Relaxed crystal structures

ScNiH3 (Cmcm), relaxed in r2SCAN:
{"group": "Cmcm", "cell": {"a": 3.469, "b": 10.496, "c": 4.292}, "sites": [["Sc", "4c", 0, 0.1356, 0.25], ["Ni", "4c", 0, 0.4227, 0.25], ["H", "4c", 0, 0.9304, 0.25], ["H", "8f", 0, 0.3139, 0.5053]]}

ScMn2Ni3Sb3 (Imm2), relaxed in r2SCAN:
{"group": "Imm2", "cell": {"a": 4.224, "b": 12.662, "c": 5.974}, "sites": [["Sc", "2a", 0, 0, 0], ["Mn", "4d", 0, 0.3341, -0.0023], ["Sb", "2a", 0, 0, 0.5007], ["Sb", "4d", 0, 0.3299, 0.4958], ["Ni", "2b", 0, 0.5, 0.7496], ["Ni", "4d", 0, 0.1678, 0.7473]]}

Sc2Co3Ni (R-3m), relaxed in r2SCAN:
{"group": "R-3m", "cell": {"a": 4.773, "c": 12.472}, "sites": [["Sc", "6c", 0, 0, 0.3797], ["Ni", "3a", 0, 0, 0], ["Co", "9d", 0.5, 0, 0.5]]}

Sc2MnFeNi8 (P-4m2), relaxed in r2SCAN:
{"group": "P-4m2", "cell": {"a": 4.738, "c": 6.703}, "sites": [["Mn", "1a", 0, 0, 0], ["Fe", "1c", 0.5, 0.5, 0.5], ["Sc", "2g", 0, 0.5, 0.251], ["Ni", "4j", 0.253, 0, 0.3763], ["Ni", "4k", 0.2506, 0.5, 0.8724]]}

ScMnCoNi3 (R3m), relaxed in r2SCAN:
{"group": "R3m", "cell": {"a": 4.825, "c": 11.482}, "sites": [["Sc", "3a", 0, 0, 0], ["Mn", "3a", 0, 0, 0.252], ["Co", "3a", 0, 0, 0.6243], ["Ni", "9b", 0.4994, 0.5006, 0.1248]]}

ScMnCo3Ni (R3m), relaxed in r2SCAN:
{"group": "R3m", "cell": {"a": 4.695, "c": 12.156}, "sites": [["Sc", "3a", 0, 0, 0], ["Mn", "3a", 0, 0, 0.2434], ["Ni", "3a", 0, 0, 0.6239], ["Co", "9b", 0.4997, 0.5003, 0.1249]]}

Sc3Mn3Co10Ni2 (Cm), relaxed in r2SCAN:
{"group": "Cm", "cell": {"a": 8.18, "b": 14.189, "c": 4.877, "beta": 124.67}, "sites": [["Sc", "2a", 0, 0, 0], ["Sc", "4b", -0.0028, 0.3311, 0.005], ["Mn", "2a", 0.2448, 0, 0.7418], ["Mn", "4b", 0.2427, 0.3329, 0.7413], ["Co", "2a", 0.6224, 0, 0.8762], ["Ni", "4b", 0.6221, 0.335, 0.8761], ["Co", "2a", 0.6221, 0, 0.3768], ["Co", "4b", 0.6228, 0.3334, 0.3794], ["Co", "4b", 0.8719, 0.0839, 0.3713], ["Co", "4b", 0.8733, 0.2497, 0.3801], ["Co", "4b", 0.8752, 0.4161, 0.3856]]}

ScMgCo3Ni (R3m), relaxed in r2SCAN:
{"group": "R3m", "cell": {"a": 4.75, "c": 12.303}, "sites": [["Sc", "3a", 0, 0, 0], ["Mg", "3a", 0, 0, 0.2455], ["Ni", "3a", 0, 0, 0.621], ["Co", "9b", 0.5006, 0.4994, 0.1228]]}

Sc5Mn3Fe2Ni20 (C2), relaxed in r2SCAN:
{"group": "C2", "cell": {"a": 15.003, "b": 6.706, "c": 10.608, "beta": 135}, "sites": [["Mn", "2a", 0, 0, 0], ["Mn", "4c", 0.401, -0.0014, 0.2012], ["Fe", "4c", 0.8002, -0.0021, 0.4007], ["Sc", "2b", 0, 0.2476, 0.5], ["Sc", "4c", 0.2004, 0.2491, 0.1007], ["Sc", "4c", 0.6008, 0.2489, 0.3009], ["Ni", "4c", 0.1015, 0.6229, 0.0521], ["Ni", "4c", 0.5017, 0.623, 0.2523], ["Ni", "4c", 0.8999, 0.6265, 0.4501], ["Ni", "4c", 0.2992, 0.6257, 0.6479], ["Ni", "4c", 0.7003, 0.6237, 0.849], ["Ni", "4c", 0.0519, 0.3739, 0.1522], ["Ni", "4c", 0.4505, 0.3751, 0.3518], ["Ni", "4c", 0.8491, 0.3719, 0.5495], ["Ni", "4c", 0.2498, 0.3714, 0.7497], ["Ni", "4c", 0.6501, 0.3735, 0.9508]]}
